Relaxed point defects in AlSiS3 (R-3)

Each is one defect in a periodic cell, named by the atoms that it adds and removes. Nearby atoms may have rearranged, and its site needn't be the most stable one. Unless it was free, the lattice is the bulk crystal's, which may come from another functional.

One Si vacancy (Al14S42Si13), relaxed in r2SCAN:
69
Lattice="2.979 8.5996 -6.5539 -5.958 6.8797 6.5539 5.958 17.1993 6.5539" pbc="T T T"
S 0.905 15.476 -1.609
S 0.887 5.146 -1.535
S 1.045 8.511 -1.529
S 1.034 12.138 -1.535
S 4.035 13.666 -1.537
S 4.028 17.292 -1.54
Si 2.965 15.477 -1.15
Si 5.963 20.653 -1.15
Si -0.005 10.328 -1.115
Al 0 3.351 -0.007
Al -0.002 6.862 -0.017
Al 2.979 8.6 -0.01
Al 2.965 12.05 -0.017
Al -0.077 13.804 -0.007
Al -0.077 17.155 -0.013
Al 5.958 17.199 -0.011
Al 2.963 18.912 -0.004
Si -0.009 10.331 1.13
Si 2.969 15.479 1.094
Si 5.963 20.648 1.094
S -0.966 1.669 1.307
S -1.05 15.481 1.307
S 7.974 24.128 1.307
S -0.885 5.147 1.508
S 1.933 6.975 1.52
S -1.043 8.498 1.517
S 2.095 10.317 1.52
S 1.921 13.672 1.508
S 5.068 15.48 1.509
S 1.921 17.284 1.514
S 4.915 18.83 1.509
S 2.099 20.647 1.517
S 4.922 22.458 1.508
S -1.04 12.114 1.59
S -1.034 18.841 1.59
S 4.013 13.837 4.944
S 4.019 20.564 4.944
S -1.943 10.22 5.026
S 0.88 12.032 5.016
S -1.935 13.849 5.025
S 1.058 15.395 5.019
S -2.089 17.198 5.025
S 1.058 19.006 5.026
S 0.884 22.361 5.013
S 4.022 24.181 5.016
S 1.045 25.703 5.013
S 3.864 27.531 5.026
S -4.995 8.551 5.227
S 4.029 17.197 5.227
S 3.945 31.009 5.227
Si -2.984 12.031 5.439
Si 0.01 17.199 5.439
Si 2.988 22.348 5.404
Al 0.016 13.767 6.537
Al 3.056 15.524 6.547
Si 5.958 17.199 6.544
Al 3.056 18.875 6.541
Al 0.014 20.629 6.55
Al 2.981 25.817 6.55
Al 2.979 29.328 6.541
Si 2.984 22.351 7.648
Si -2.984 12.026 7.684
Si 0.014 17.202 7.684
S -1.049 15.386 8.074
S 2.074 17.202 8.143
S -1.056 19.013 8.071
S 1.945 20.541 8.068
S 1.934 24.168 8.063
S 2.091 27.533 8.068
